Relaxed structures from a DFT study of Bi on Ge's site at the 30° Shockley partial in Ge (Fd-3m)

They can include metastable forms and reference structures, such as a clean host or a free molecule. Learned potentials proposed many of the starting structures, and made any amorphous part.

The defect in the perfect supercell (BiGe575, charge -1), relaxed in r2SCAN:
576
Lattice="20.8635 -19.6703 0 20.8635 19.6703 0 0 0 16.0607" pbc="T T T"
Ge 20.864 -17.211 0
Ge 23.181 -16.394 0.001
Ge 16.227 -13.929 -0.001
Ge 23.178 -13.937 0
Ge 18.545 -13.112 0
Ge 25.494 -13.119 0.001
Ge 11.591 -10.654 -0.001
Ge 18.543 -10.655 -0.001
Ge 25.49 -10.661 0
Ge 13.908 -9.834 0
Ge 20.86 -9.836 0
Ge 27.807 -9.843 0.004
Ge 13.909 -7.377 -0.001
Ge 20.858 -7.379 -0.002
Ge 27.778 -7.384 0.011
Ge 9.274 -6.557 0.001
Ge 16.225 -6.558 0
Ge 23.173 -6.558 0
Ge 30.084 -6.55 0.04
Ge 9.274 -4.1 0
Ge 16.227 -4.1 -0.001
Ge 23.177 -4.1 -0.001
Ge 37.097 -4.09 0.013
Ge 4.639 -3.279 0.001
Ge 11.591 -3.28 0.001
Ge 18.544 -3.281 0.001
Ge 25.493 -3.277 0.001
Ge 32.429 -3.233 0.039
Ge 4.637 -0.821 0
Ge 11.591 -0.823 0
Ge 18.546 -0.824 0
Ge 32.446 -0.782 0.011
Ge 39.414 -0.815 0.001
Ge 0.004 0.001 0.002
Ge 6.955 -0.003 0.002
Ge 13.908 -0.004 0.001
Ge 20.862 -0.002 0
Ge 27.813 0.004 0.001
Ge 34.775 0.011 0.003
Ge 6.953 2.454 0
Ge 13.91 2.453 0.001
Ge 20.865 2.455 0
Ge 27.817 2.462 -0.001
Ge 34.774 2.468 0
Ge 9.271 3.271 0.002
Ge 16.228 3.27 0.001
Ge 23.181 3.277 0
Ge 30.133 3.286 0
Ge 37.092 3.284 0.001
Ge 9.269 5.728 0.001
Ge 16.233 5.726 0.002
Ge 23.184 5.735 0
Ge 30.136 5.742 -0.002
Ge 11.589 6.544 0.003
Ge 18.549 6.549 0.003
Ge 25.5 6.557 0.001
Ge 32.453 6.56 0
Ge 11.583 9.004 0.013
Ge 18.555 9.007 0.005
Ge 25.503 9.014 0
Ge 13.921 9.771 0.024
Ge 20.871 9.833 0.003
Ge 27.819 9.836 0.001
Ge 20.874 12.29 0.002
Ge 27.821 12.294 0
Ge 16.29 13.12 0.024
Ge 23.189 13.113 0.002
Ge 23.186 15.571 0.001
Ge 18.554 16.395 0.002
Ge 14.026 12.21 0.19
Ge 19.705 -16.391 2.009
Ge 19.703 -13.934 2.007
Ge 26.656 -13.938 2.007
Ge 15.067 -13.11 2.008
Ge 22.019 -13.115 2.009
Ge 15.067 -10.653 2.007
Ge 22.017 -10.658 2.007
Ge 28.968 -10.663 2.009
Ge 10.432 -9.834 2.008
Ge 17.384 -9.835 2.008
Ge 24.333 -9.838 2.009
Ge 10.433 -7.377 2.007
Ge 17.384 -7.378 2.006
Ge 24.322 -7.381 2.011
Ge 31.288 -7.39 2.015
Ge 12.749 -6.557 2.008
Ge 19.7 -6.559 2.008
Ge 26.633 -6.557 2.019
Ge 5.798 -4.099 2.008
Ge 12.75 -4.1 2.007
Ge 19.703 -4.102 2.007
Ge 26.652 -4.098 2.007
Ge 33.622 -4.089 2.014
Ge 8.114 -3.28 2.009
Ge 15.067 -3.281 2.008
Ge 22.019 -3.279 2.008
Ge 28.969 -3.275 2.012
Ge 35.937 -3.269 2.018
Ge 1.163 -0.819 2.009
Ge 8.114 -0.823 2.008
Ge 15.069 -0.823 2.007
Ge 22.022 -0.822 2.006
Ge 28.973 -0.815 2.007
Ge 35.934 -0.811 2.009
Ge 3.48 0 2.01
Ge 10.431 -0.005 2.009
Ge 17.386 -0.005 2.008
Ge 24.338 0 2.007
Ge 31.285 0.022 2.018
Ge 38.253 0.004 2.01
Ge 3.477 2.457 2.008
Ge 10.431 2.452 2.009
Ge 17.389 2.452 2.008
Ge 24.341 2.458 2.006
Ge 31.291 2.476 2.011
Ge 38.251 2.462 2.007
Ge 5.795 3.275 2.009
Ge 12.749 3.27 2.01
Ge 19.705 3.274 2.009
Ge 26.657 3.28 2.008
Ge 33.612 3.285 2.009
Ge 12.751 5.727 2.011
Ge 19.709 5.731 2.009
Ge 26.66 5.738 2.007
Ge 33.614 5.742 2.007
Ge 8.11 6.55 2.01
Ge 15.076 6.527 2.02
Ge 22.025 6.554 2.009
Ge 28.976 6.56 2.008
Ge 15.087 8.979 2.031
Ge 22.029 9.012 2.009
Ge 28.978 9.017 2.007
Ge 10.423 9.824 2.019
Ge 17.396 9.827 2.014
Ge 24.344 9.835 2.009
Ge 17.425 12.286 2.031
Ge 24.347 12.292 2.009
Ge 19.733 13.114 2.02
Ge 26.662 13.114 2.009
Ge 19.712 15.572 2.011
Ge 22.028 16.394 2.01
Ge 33.601 -6.549 2.061
Ge 20.864 -17.212 4.015
Ge 23.181 -16.393 4.016
Ge 16.226 -13.932 4.014
Ge 23.18 -13.935 4.015
Ge 18.543 -13.113 4.016
Ge 25.497 -13.116 4.016
Ge 11.591 -10.653 4.015
Ge 18.542 -10.656 4.014
Ge 25.494 -10.659 4.015
Ge 13.907 -9.834 4.015
Ge 20.859 -9.837 4.016
Ge 27.811 -9.838 4.017
Ge 13.907 -7.377 4.014
Ge 20.855 -7.379 4.016
Ge 27.81 -7.38 4.014
Ge 9.275 -6.557 4.015
Ge 16.223 -6.558 4.015
Ge 23.169 -6.557 4.019
Ge 30.127 -6.556 4.019
Ge 9.274 -4.1 4.015
Ge 16.226 -4.1 4.015
Ge 23.177 -4.1 4.014
Ge 30.133 -4.098 4.015
Ge 37.099 -4.098 4.02
Ge 4.64 -3.278 4.017
Ge 11.591 -3.281 4.016
Ge 18.543 -3.282 4.015
Ge 25.494 -3.277 4.016
Ge 32.449 -3.272 4.019
Ge 4.639 -0.821 4.016
Ge 11.592 -0.824 4.016
Ge 18.546 -0.826 4.014
Ge 25.497 -0.819 4.014
Ge 32.454 -0.813 4.014
Ge 39.412 -0.818 4.015
Ge 0.003 0.001 4.017
Ge 6.956 -0.002 4.017
Ge 13.909 -0.005 4.016
Ge 20.862 -0.003 4.015
Ge 27.813 0.003 4.016
Ge 34.771 0.005 4.017
Ge 6.955 2.455 4.015
Ge 13.911 2.452 4.016
Ge 20.865 2.455 4.015
Ge 27.817 2.461 4.015
Ge 34.772 2.463 4.015
Ge 9.272 3.273 4.017
Ge 16.23 3.264 4.021
Ge 23.181 3.277 4.015
Ge 30.131 3.289 4.019
Ge 37.09 3.281 4.016
Ge 9.272 5.731 4.016
Ge 16.237 5.718 4.024
Ge 23.185 5.734 4.015
Ge 30.135 5.744 4.016
Ge 11.59 6.548 4.018
Ge 18.55 6.549 4.019
Ge 25.501 6.557 4.016
Ge 32.453 6.56 4.015
Ge 11.593 9.006 4.02
Ge 18.555 9.008 4.02
Ge 25.504 9.014 4.015
Ge 13.91 9.825 4.021
Ge 20.871 9.832 4.019
Ge 27.819 9.838 4.015
Ge 13.92 12.285 4.037
Ge 20.883 12.29 4.024
Ge 27.822 12.294 4.014
Ge 16.235 13.114 4.021
Ge 23.196 13.114 4.021
Ge 23.187 15.571 4.016
Ge 18.551 16.394 4.018
Ge 19.704 -16.391 6.023
Ge 19.703 -13.934 6.022
Ge 26.657 -13.937 6.022
Ge 15.066 -13.112 6.023
Ge 22.02 -13.115 6.023
Ge 15.066 -10.655 6.022
Ge 22.018 -10.658 6.021
Ge 28.974 -10.66 6.022
Ge 10.431 -9.833 6.023
Ge 17.383 -9.835 6.022
Ge 24.335 -9.837 6.022
Ge 10.433 -7.376 6.022
Ge 17.38 -7.378 6.021
Ge 24.334 -7.379 6.021
Ge 31.293 -7.382 6.021
Ge 12.749 -6.557 6.023
Ge 19.695 -6.558 6.022
Ge 26.651 -6.557 6.022
Ge 33.609 -6.555 6.022
Ge 5.799 -4.099 6.023
Ge 12.75 -4.1 6.023
Ge 19.702 -4.101 6.022
Ge 26.655 -4.099 6.021
Ge 33.616 -4.096 6.02
Ge 8.115 -3.279 6.024
Ge 15.067 -3.281 6.023
Ge 22.018 -3.279 6.022
Ge 28.971 -3.276 6.022
Ge 35.932 -3.275 6.024
Ge 1.162 -0.82 6.023
Ge 8.115 -0.822 6.023
Ge 15.069 -0.824 6.023
Ge 22.021 -0.822 6.021
Ge 28.975 -0.818 6.021
Ge 35.934 -0.817 6.021
Ge 3.479 0 6.024
Ge 10.432 -0.003 6.024
Ge 17.388 -0.01 6.024
Ge 24.336 0.001 6.022
Ge 31.291 0.005 6.021
Ge 38.251 0.003 6.023
Ge 17.392 2.444 6.024
Ge 3.477 2.457 6.022
Ge 10.432 2.454 6.023
Ge 24.34 2.458 6.022
Ge 31.294 2.464 6.021
Ge 38.25 2.46 6.022
Ge 5.795 3.276 6.024
Ge 12.75 3.272 6.024
Ge 19.706 3.273 6.024
Ge 26.656 3.28 6.023
Ge 33.611 3.283 6.023
Ge 12.752 5.729 6.023
Ge 19.711 5.73 6.023
Ge 26.66 5.738 6.022
Ge 33.612 5.74 6.021
Ge 15.071 6.546 6.025
Ge 8.111 6.552 6.024
Ge 22.027 6.553 6.024
Ge 28.974 6.564 6.022
Ge 15.075 9.005 6.024
Ge 22.03 9.011 6.023
Ge 28.977 9.02 6.022
Ge 10.427 9.831 6.024
Ge 17.391 9.831 6.025
Ge 24.346 9.835 6.024
Ge 17.397 12.289 6.024
Ge 24.355 12.292 6.024
Ge 19.714 13.113 6.025
Ge 26.668 13.114 6.024
Ge 19.711 15.571 6.023
Ge 22.027 16.393 6.024
Ge 20.864 -17.212 8.029
Ge 23.181 -16.393 8.031
Ge 16.226 -13.932 8.029
Ge 23.179 -13.936 8.029
Ge 18.543 -13.113 8.03
Ge 25.497 -13.116 8.03
Ge 11.591 -10.653 8.029
Ge 18.542 -10.656 8.029
Ge 25.494 -10.659 8.028
Ge 13.907 -9.834 8.03
Ge 20.858 -9.836 8.029
Ge 27.811 -9.838 8.028
Ge 13.908 -7.377 8.03
Ge 20.854 -7.379 8.026
Ge 27.81 -7.381 8.026
Ge 9.275 -6.557 8.032
Ge 16.224 -6.558 8.031
Ge 23.168 -6.557 8.025
Ge 30.127 -6.556 8.025
Ge 9.274 -4.1 8.031
Ge 16.226 -4.1 8.03
Ge 23.177 -4.1 8.028
Ge 30.133 -4.098 8.028
Ge 37.097 -4.098 8.026
Ge 4.64 -3.278 8.032
Ge 11.591 -3.281 8.031
Ge 18.543 -3.282 8.031
Ge 25.493 -3.276 8.027
Ge 32.449 -3.272 8.025
Ge 4.639 -0.821 8.03
Ge 11.592 -0.824 8.03
Ge 18.546 -0.826 8.031
Ge 25.496 -0.819 8.027
Ge 32.453 -0.813 8.026
Ge 39.412 -0.818 8.029
Ge 0.002 0.001 8.031
Ge 6.956 -0.002 8.031
Ge 13.909 -0.005 8.031
Ge 20.862 -0.003 8.031
Ge 27.812 0.003 8.028
Ge 34.771 0.006 8.028
Ge 6.955 2.456 8.03
Ge 13.911 2.452 8.03
Ge 20.865 2.455 8.03
Ge 27.817 2.461 8.028
Ge 34.772 2.463 8.028
Ge 9.272 3.274 8.031
Ge 16.23 3.264 8.029
Ge 23.181 3.277 8.031
Ge 30.13 3.289 8.025
Ge 37.09 3.281 8.03
Ge 9.271 5.731 8.029
Ge 16.236 5.718 8.023
Ge 23.185 5.734 8.031
Ge 30.134 5.745 8.026
Ge 11.59 6.549 8.03
Ge 18.55 6.55 8.031
Ge 25.501 6.557 8.031
Ge 32.453 6.56 8.03
Ge 11.592 9.007 8.026
Ge 18.554 9.008 8.028
Ge 25.504 9.014 8.031
Ge 13.909 9.826 8.029
Ge 20.871 9.832 8.03
Ge 27.819 9.837 8.032
Ge 13.918 12.286 8.006
Ge 20.883 12.29 8.024
Ge 27.823 12.294 8.032
Ge 16.234 13.114 8.029
Ge 23.195 13.114 8.029
Ge 23.187 15.571 8.03
Ge 18.551 16.394 8.03
Ge 19.704 -16.391 10.038
Ge 19.702 -13.934 10.036
Ge 26.655 -13.938 10.036
Ge 15.067 -13.11 10.037
Ge 22.019 -13.115 10.037
Ge 15.067 -10.653 10.037
Ge 22.017 -10.658 10.036
Ge 28.968 -10.663 10.034
Ge 10.432 -9.834 10.039
Ge 17.384 -9.835 10.037
Ge 24.333 -9.838 10.035
Ge 10.434 -7.377 10.038
Ge 17.384 -7.378 10.037
Ge 24.321 -7.38 10.03
Ge 31.287 -7.39 10.029
Ge 12.749 -6.557 10.039
Ge 19.7 -6.559 10.037
Ge 26.631 -6.556 10.023
Ge 33.599 -6.548 9.986
Ge 5.797 -4.099 10.038
Ge 12.75 -4.1 10.038
Ge 19.703 -4.102 10.037
Ge 26.651 -4.098 10.034
Ge 33.621 -4.088 10.028
Ge 8.114 -3.28 10.039
Ge 15.067 -3.281 10.039
Ge 22.019 -3.279 10.037
Ge 28.969 -3.274 10.032
Ge 35.937 -3.268 10.03
Ge 1.163 -0.819 10.037
Ge 8.114 -0.823 10.038
Ge 15.069 -0.823 10.038
Ge 22.022 -0.822 10.037
Ge 28.973 -0.815 10.034
Ge 35.934 -0.811 10.034
Ge 3.48 0 10.039
Ge 10.431 -0.005 10.039
Ge 17.386 -0.005 10.039
Ge 24.338 0 10.037
Ge 31.283 0.024 10.022
Ge 38.253 0.004 10.037
Ge 3.477 2.457 10.037
Ge 10.431 2.452 10.037
Ge 17.389 2.452 10.039
Ge 24.341 2.458 10.037
Ge 31.291 2.477 10.03
Ge 38.251 2.462 10.036
Ge 5.794 3.275 10.038
Ge 12.749 3.27 10.039
Ge 19.705 3.274 10.039
Ge 26.657 3.28 10.037
Ge 33.612 3.285 10.036
Ge 12.751 5.727 10.035
Ge 19.709 5.731 10.037
Ge 26.66 5.738 10.037
Ge 33.614 5.742 10.036
Ge 8.11 6.55 10.037
Ge 15.075 6.528 10.03
Ge 22.025 6.554 10.039
Ge 28.976 6.56 10.038
Ge 15.085 8.981 10.016
Ge 22.028 9.012 10.037
Ge 28.978 9.017 10.038
Ge 10.423 9.824 10.03
Ge 17.395 9.828 10.037
Ge 24.344 9.834 10.039
Ge 17.424 12.287 10.017
Ge 24.346 12.292 10.039
Ge 19.733 13.115 10.03
Ge 26.662 13.114 10.04
Ge 19.712 15.573 10.035
Ge 22.028 16.394 10.039
Ge 14.028 12.208 11.848
Ge 20.864 -17.211 12.044
Ge 23.181 -16.393 12.046
Ge 16.227 -13.929 12.044
Ge 23.178 -13.936 12.044
Ge 18.545 -13.112 12.045
Ge 25.494 -13.119 12.044
Ge 11.591 -10.653 12.045
Ge 18.543 -10.655 12.044
Ge 25.49 -10.661 12.043
Ge 13.908 -9.834 12.046
Ge 20.86 -9.836 12.045
Ge 27.807 -9.843 12.041
Ge 13.909 -7.377 12.045
Ge 20.858 -7.379 12.044
Ge 27.776 -7.383 12.027
Ge 9.274 -6.557 12.046
Ge 16.225 -6.558 12.046
Ge 23.173 -6.558 12.044
Ge 30.082 -6.549 12.005
Ge 9.274 -4.099 12.046
Ge 16.227 -4.1 12.045
Ge 23.177 -4.1 12.043
Ge 30.121 -4.089 12.047
Ge 37.097 -4.089 12.034
Ge 4.638 -3.279 12.047
Ge 11.591 -3.28 12.047
Ge 18.544 -3.281 12.046
Ge 25.493 -3.277 12.043
Ge 32.427 -3.231 12.004
Ge 4.637 -0.822 12.046
Ge 11.591 -0.823 12.046
Ge 18.546 -0.824 12.045
Ge 25.497 -0.819 12.043
Ge 32.445 -0.779 12.027
Ge 39.414 -0.815 12.043
Ge 0.004 0.002 12.046
Ge 6.954 -0.003 12.046
Ge 13.909 -0.004 12.046
Ge 20.862 -0.002 12.046
Ge 27.813 0.004 12.043
Ge 34.774 0.011 12.042
Ge 6.953 2.454 12.045
Ge 13.91 2.453 12.046
Ge 20.865 2.455 12.046
Ge 27.817 2.462 12.044
Ge 34.773 2.468 12.043
Ge 9.271 3.271 12.046
Ge 16.228 3.27 12.048
Ge 23.181 3.277 12.046
Ge 30.133 3.285 12.044
Ge 37.092 3.284 12.044
Ge 9.268 5.727 12.043
Ge 16.233 5.727 12.045
Ge 23.184 5.735 12.045
Ge 30.136 5.742 12.044
Ge 11.588 6.544 12.046
Ge 18.549 6.55 12.047
Ge 25.5 6.557 12.046
Ge 32.453 6.56 12.045
Ge 11.582 9.003 12.034
Ge 18.555 9.008 12.043
Ge 25.503 9.014 12.046
Ge 13.921 9.772 12.028
Ge 20.87 9.832 12.046
Ge 27.819 9.837 12.046
Ge 20.874 12.29 12.045
Ge 27.821 12.294 12.046
Ge 16.289 13.121 12.028
Ge 23.189 13.113 12.048
Ge 23.185 15.571 12.046
Ge 18.555 16.396 12.046
Ge 33.614 -3.86 14.049
Ge 19.711 -16.383 14.054
Ge 19.706 -13.928 14.052
Ge 26.645 -13.95 14.052
Ge 15.067 -13.111 14.053
Ge 22.023 -13.112 14.053
Ge 15.067 -10.654 14.052
Ge 22.02 -10.656 14.052
Ge 28.945 -10.689 14.051
Ge 10.432 -9.834 14.053
Ge 17.384 -9.835 14.053
Ge 24.336 -9.836 14.053
Ge 31.068 -7.46 14.05
Ge 10.433 -7.377 14.053
Ge 17.384 -7.378 14.052
Ge 24.33 -7.379 14.051
Ge 12.749 -6.557 14.054
Ge 19.7 -6.558 14.053
Ge 26.645 -6.556 14.052
Bi 33.614 -6.56 14.05
Ge 5.798 -4.099 14.054
Ge 12.75 -4.1 14.053
Ge 19.703 -4.101 14.052
Ge 26.648 -4.098 14.051
Ge 8.114 -3.28 14.054
Ge 15.067 -3.281 14.054
Ge 22.019 -3.279 14.053
Ge 28.962 -3.269 14.053
Ge 35.979 -3.233 14.055
Ge 1.159 -0.822 14.053
Ge 8.114 -0.822 14.053
Ge 15.069 -0.823 14.053
Ge 22.022 -0.822 14.052
Ge 28.973 -0.811 14.051
Ge 35.952 -0.781 14.051
Ge 3.476 -0.004 14.054
Ge 10.431 -0.004 14.055
Ge 17.386 -0.006 14.054
Ge 24.338 0 14.053
Ge 31.289 0.012 14.051
Ge 38.269 0.022 14.054
Ge 3.472 2.452 14.053
Ge 10.431 2.454 14.053
Ge 17.389 2.451 14.054
Ge 24.341 2.458 14.052
Ge 31.293 2.468 14.051
Ge 38.258 2.475 14.052
Ge 5.789 3.266 14.054
Ge 12.749 3.271 14.055
Ge 19.705 3.274 14.054
Ge 26.657 3.28 14.053
Ge 33.612 3.284 14.053
Ge 12.75 5.73 14.053
Ge 19.709 5.732 14.054
Ge 26.66 5.737 14.053
Ge 33.614 5.741 14.052
Ge 8.098 6.529 14.054
Ge 15.07 6.543 14.055
Ge 22.025 6.554 14.054
Ge 28.976 6.56 14.053
Ge 15.084 9.002 14.055
Ge 22.028 9.012 14.054
Ge 28.978 9.017 14.053
Ge 10.403 9.772 14.055
Ge 17.399 9.824 14.056
Ge 24.344 9.835 14.055
Ge 17.402 12.28 14.055
Ge 24.347 12.292 14.054
Ge 19.716 13.113 14.055
Ge 26.663 13.114 14.055
Ge 19.709 15.571 14.053
Ge 22.026 16.391 14.055
Ge 30.123 -4.09 16.056
Ge 25.497 -0.819 16.059
